Relaxed structures: Pnnm CaBr2(100) on P212121 BaSiO3(001)

5 cells of CaBr2(100) on 6 of BaSiO3(001), with [012] along [010]; the film is strained by +2.5% and −0.2% in the plane and −1.7% along its normal. The learned potential PET-MAD placed the film on the substrate, for up to three pairs of terminations. DFT then relaxed up to 6 Å on each side of the interface, with the rest of the substrate held and the rest of the film rigid, and the same atoms of each slab alone.

The interface (36 Ba, 60 Br, 30 Ca, 108 O and 36 Si atoms), relaxed in r2SCAN+rVV10:
270
Lattice="0 11.153 0 -13.7083 -5.5765 0 0 0 51.2" pbc="T T F"
O -10.235 -3.305 6.721
O -10.235 2.272 6.721
O -5.666 2.272 6.721
O -1.097 2.272 6.721
O -5.666 7.848 6.721
O -1.097 7.848 6.721
Ba -12.45 -1.784 7.011
Ba -7.881 -1.784 7.011
Ba -12.45 3.793 7.011
Ba -7.881 3.793 7.011
Ba -3.311 3.793 7.011
Ba -3.311 9.37 7.011
O -10.241 -0.422 7.508
O -5.672 -0.422 7.508
O -1.102 -0.422 7.508
O -10.241 5.154 7.508
O -5.672 5.154 7.508
O -1.102 5.154 7.508
Si -9.937 1.128 7.778
Si -5.368 1.128 7.778
Si -0.798 1.128 7.778
Si -9.937 6.704 7.778
Si -5.368 6.704 7.778
Si -0.798 6.704 7.778
O -12.868 -4.404 8.158
O -12.868 1.173 8.158
O -8.299 1.173 8.158
O -3.729 1.173 8.158
O -8.299 6.75 8.158
O -3.729 6.75 8.158
O -10.582 -4.061 9.287
O -10.582 1.515 9.287
O -6.013 1.515 9.287
O -1.443 1.515 9.287
O -6.013 7.092 9.287
O -1.443 7.092 9.287
Si -12.206 -3.92 9.606
Si -12.206 1.656 9.606
Si -7.636 1.656 9.606
Si -3.067 1.656 9.606
Si -7.636 7.233 9.606
Si -3.067 7.233 9.606
O -12.503 -2.349 9.795
O -7.934 -2.349 9.795
O -12.503 3.227 9.795
O -7.934 3.227 9.795
O -3.364 3.227 9.795
O -3.364 8.803 9.795
Ba -10.164 -1.042 10.461
Ba -5.594 -1.042 10.461
Ba -10.164 4.535 10.461
Ba -5.594 4.535 10.461
Ba -1.025 4.535 10.461
Ba -1.025 10.111 10.461
O -12.549 -4.912 10.811
O -12.549 0.664 10.811
O -7.98 0.664 10.811
O -3.41 0.664 10.811
O -7.98 6.241 10.811
O -3.41 6.241 10.811
O -10.297 -2.147 12.845
O -5.727 -2.147 12.845
O -10.297 3.43 12.845
O -5.727 3.43 12.845
O -1.158 3.43 12.845
O -1.158 9.006 12.845
Ba -12.654 -3.82 13.168
Ba -12.654 1.756 13.168
Ba -8.085 1.756 13.168
Ba -3.515 1.756 13.168
Ba -8.085 7.333 13.168
Ba -3.515 7.333 13.168
O -10.31 0.448 13.756
O -5.74 0.447 13.756
O -1.171 0.448 13.756
O -10.31 6.024 13.756
O -5.74 6.024 13.756
O -1.171 6.024 13.756
Si -10.61 -1.105 14.019
Si -6.04 -1.105 14.019
Si -10.61 4.471 14.019
Si -6.04 4.471 14.019
Si -1.471 4.471 14.019
Si -1.471 10.048 14.019
O -12.232 -1.219 14.388
O -7.663 -1.219 14.388
O -3.093 -1.219 14.388
O -12.232 4.358 14.388
O -7.663 4.358 14.388
O -3.093 4.358 14.388
O -9.948 -1.569 15.477
O -5.378 -1.569 15.477
O -9.948 4.007 15.477
O -5.378 4.007 15.477
O -0.809 4.007 15.477
O -0.809 9.584 15.477
Si -12.895 -1.683 15.846
Si -8.325 -1.683 15.846
Si -12.895 3.893 15.846
Si -8.325 3.893 15.846
Si -3.756 3.893 15.846
Si -3.756 9.47 15.846
O -12.595 -3.236 16.109
O -8.025 -3.236 16.109
O -12.595 2.341 16.109
O -8.025 2.341 16.109
O -3.456 2.341 16.109
O -3.456 7.917 16.109
Ba -10.37 1.032 16.697
Ba -5.8 1.032 16.697
Ba -1.231 1.032 16.697
Ba -10.37 6.609 16.697
Ba -5.8 6.609 16.697
Ba -1.231 6.609 16.697
O -12.582 -0.641 17.02
O -8.012 -0.641 17.02
O -3.443 -0.641 17.02
O -12.582 4.935 17.02
O -8.012 4.935 17.02
O -3.443 4.935 17.02
O -5.713 7.712 19.032
O -1.108 7.754 18.979
O -10.421 -3.584 19.131
O -9.976 2.046 19.135
O -5.771 2.108 19.063
O -0.93 2.062 19.123
Ba -12.467 -1.79 19.365
Ba -7.916 -1.796 19.394
Ba -12.451 3.826 19.412
Ba -7.867 3.812 19.416
Ba -3.327 3.804 19.391
Ba -3.312 9.39 19.352
O -1.101 5.17 19.931
O -5.67 -0.488 19.98
O -5.63 5.142 20.029
O -10.269 -0.504 20.1
O -1.117 10.644 20.07
Si -5.363 1.071 20.211
O -10.217 5.015 20.16
Si -5.366 6.714 20.232
Si -0.769 6.727 20.156
Si -0.756 1.033 20.335
Si -9.975 6.596 20.319
Si -9.867 1.03 20.362
O -3.723 1.207 20.453
O -12.852 1.289 20.473
O -8.338 6.795 20.525
O -3.745 6.89 20.549
O -12.89 -4.595 20.885
O -8.315 0.911 20.972
O -1.425 7.223 21.598
O -5.958 1.515 21.699
O -10.626 1.588 21.732
O -1.49 1.565 21.721
O -6.051 7.203 21.671
O -10.588 -4.123 21.819
Si -3.146 1.61 21.997
Si -12.282 1.679 22.019
Si -7.705 7.233 22.027
Si -3.037 7.194 22.037
O -12.438 -2.271 22.113
Si -12.187 -3.85 22.193
O -8.046 -2.352 22.181
Si -7.519 1.619 22.249
O -3.472 3.169 22.173
O -12.554 3.255 22.217
O -7.903 3.165 22.343
O -3.358 8.71 22.44
Ba -1.06 4.505 22.721
Ba -5.566 -1.164 22.752
Ba -10.242 -1.009 22.855
Ba -10.112 4.411 22.904
Ba -5.576 4.588 22.863
Ba -1.138 10.049 22.858
O -3.478 0.436 23.01
O -12.664 0.532 23.039
O -3.272 5.997 23.041
O -7.996 6.09 23.083
O -12.515 -4.514 23.621
O -7.57 0.728 23.601
Br -1.921 2.477 25.245
Br -10.299 1.567 25.259
Br -7.386 -2.273 25.403
Br -12.958 4.096 25.638
Ca -13.026 -4.228 25.742
Ca -7.687 0.573 25.801
Br -4.882 5.489 25.904
Ca -2.323 4.706 26.929
Ca -5.169 8.103 26.948
Ca -10.586 3.615 27.139
Br -10.556 6.459 27.404
Br -13.281 -1.557 27.54
Br -5.162 -0.202 27.471
Br -7.819 2.991 27.619
Br -2.409 7.515 27.67
Br -9.464 -0.985 28.434
Br -1.24 0.076 28.483
Br -12.31 2.168 28.695
Br -3.972 3.371 28.719
Br -6.796 6.748 28.74
Ca -9.255 -3.508 29.797
Ca -11.913 -0.375 29.83
Ca -3.669 0.777 29.809
Ca -6.478 4.139 29.921
Ca -0.996 8.725 29.881
Br -11.539 -2.747 31.343
Br -6.056 1.714 31.343
Br -8.797 5.06 31.343
Br -0.573 6.175 31.343
Br -3.314 9.521 31.343
Br -7.432 -2.183 31.633
Br -10.173 1.163 31.633
Br -1.948 2.278 31.633
Br -12.915 4.509 31.633
Br -4.69 5.624 31.633
Ca -13.344 -4.189 33.108
Ca -7.861 0.272 33.108
Ca -10.602 3.618 33.108
Ca -2.377 4.733 33.108
Ca -5.119 8.079 33.108
Br -5.547 -0.619 34.583
Br -8.288 2.727 34.583
Br -0.063 3.842 34.583
Br -11.03 6.073 34.583
Br -2.805 7.188 34.583
Br -9.652 -1.179 34.879
Br -1.427 -0.064 34.879
Br -12.394 2.167 34.879
Br -4.169 3.282 34.879
Br -6.911 6.628 34.879
Ca -9.226 -3.638 36.351
Ca -11.967 -0.292 36.351
Ca -3.742 0.823 36.351
Ca -6.484 4.169 36.351
Ca -1.001 8.63 36.351
Br -11.539 -2.747 37.825
Br -6.056 1.714 37.825
Br -8.797 5.06 37.825
Br -0.573 6.175 37.825
Br -3.314 9.521 37.825
Br -7.432 -2.183 38.115
Br -10.173 1.163 38.115
Br -1.948 2.278 38.115
Br -12.915 4.509 38.115
Br -4.69 5.624 38.115
Ca -13.356 -4.212 39.59
Ca -7.873 0.249 39.59
Ca -10.614 3.595 39.59
Ca -2.389 4.711 39.59
Ca -5.131 8.057 39.59
Br -9.707 -1.239 41.24
Br -5.671 -0.745 41.202
Br -1.482 -0.124 41.24
Br -12.449 2.107 41.24
Br -8.413 2.601 41.202
Br -4.224 3.222 41.24
Br -0.188 3.716 41.202
Br -11.155 5.947 41.202
Br -6.966 6.568 41.24
Br -2.93 7.062 41.202
Ca -9.291 -3.69 42.801
Ca -12.033 -0.344 42.801
Ca -3.808 0.771 42.801
Ca -6.549 4.117 42.801
Ca -1.066 8.578 42.801
Br -11.081 -2.362 44.49
Br -5.598 2.1 44.49
Br -8.34 5.445 44.49
Br -0.115 6.561 44.49
Br -2.856 9.907 44.49

The strained slab of Pnnm CaBr2(100) alone (60 Br and 30 Ca atoms), relaxed in r2SCAN+rVV10:
90
Lattice="0 11.153 0 -13.7083 -5.5765 0 0 0 33.6" pbc="T T F"
Br -6.98 -1.817 7.041
Br -1.504 2.625 7.048
Br -12.467 4.869 7.035
Br -4.249 5.982 7.043
Br -9.756 1.496 7.05
Ca -13.406 -4.259 8.732
Ca -7.932 0.197 8.732
Ca -10.672 3.538 8.732
Ca -2.446 4.66 8.729
Ca -5.187 8.012 8.733
Br -9.793 -1.309 10.333
Br -5.606 -0.688 10.292
Br -1.575 -0.197 10.322
Br -12.538 2.035 10.334
Br -8.333 2.658 10.28
Br -4.315 3.149 10.326
Br -0.119 3.779 10.292
Br -11.079 5.999 10.289
Br -7.053 6.498 10.329
Br -2.86 7.118 10.289
Ca -9.251 -3.659 11.94
Ca -11.992 -0.315 11.941
Ca -3.77 0.801 11.938
Ca -6.51 4.147 11.94
Ca -1.027 8.61 11.941
Br -11.553 -2.748 13.417
Br -6.07 1.713 13.417
Br -8.811 5.059 13.417
Br -0.586 6.174 13.417
Br -3.328 9.52 13.417
Br -7.446 -2.184 13.708
Br -10.187 1.162 13.708
Br -1.962 2.277 13.708
Br -12.929 4.508 13.708
Br -4.704 5.623 13.708
Ca -13.357 -4.191 15.182
Ca -7.874 0.271 15.182
Ca -10.616 3.616 15.182
Ca -2.391 4.732 15.182
Ca -5.133 8.078 15.182
Br -5.56 -0.62 16.658
Br -8.302 2.726 16.658
Br -0.077 3.841 16.658
Br -11.044 6.072 16.658
Br -2.819 7.187 16.658
Br -9.666 -1.18 16.954
Br -1.441 -0.065 16.954
Br -12.408 2.166 16.954
Br -4.183 3.281 16.954
Br -6.924 6.627 16.954
Ca -9.239 -3.639 18.425
Ca -11.981 -0.293 18.425
Ca -3.756 0.822 18.425
Ca -6.498 4.168 18.425
Ca -1.014 8.629 18.425
Br -11.553 -2.748 19.899
Br -6.07 1.713 19.899
Br -8.811 5.059 19.899
Br -0.586 6.174 19.899
Br -3.328 9.52 19.899
Br -7.446 -2.184 20.19
Br -10.187 1.162 20.19
Br -1.962 2.277 20.19
Br -12.929 4.508 20.19
Br -4.704 5.623 20.19
Ca -13.37 -4.213 21.665
Ca -7.886 0.248 21.665
Ca -10.628 3.594 21.665
Ca -2.403 4.71 21.665
Ca -5.145 8.056 21.665
Br -9.721 -1.24 23.315
Br -5.685 -0.746 23.277
Br -1.496 -0.125 23.315
Br -12.463 2.106 23.315
Br -8.427 2.6 23.277
Br -4.238 3.221 23.315
Br -0.202 3.715 23.277
Br -11.168 5.946 23.277
Br -6.979 6.567 23.315
Br -2.943 7.061 23.277
Ca -9.305 -3.691 24.875
Ca -12.046 -0.346 24.875
Ca -3.821 0.77 24.875
Ca -6.563 4.116 24.875
Ca -1.08 8.577 24.875
Br -11.095 -2.363 26.565
Br -5.612 2.098 26.565
Br -8.353 5.444 26.565
Br -0.128 6.56 26.565
Br -2.87 9.905 26.565
